Relaxed crystal structures

PbBi2S4 (R-3m), relaxed in HSE06+D3:
{"group": "R-3m", "cell": {"a": 4.015, "c": 37.445}, "sites": [["Pb", "3a", 0, 0, 0], ["Bi", "6c", 0, 0, 0.4292], ["S", "6c", 0, 0, 0.1328], ["S", "6c", 0, 0, 0.2862]]}

PbS (Fm-3m), relaxed in HSE06+D3:
{"group": "Fm-3m", "cell": {"a": 5.87}, "sites": [["Pb", "4a", 0, 0, 0], ["S", "4b", 0.5, 0.5, 0.5]]}
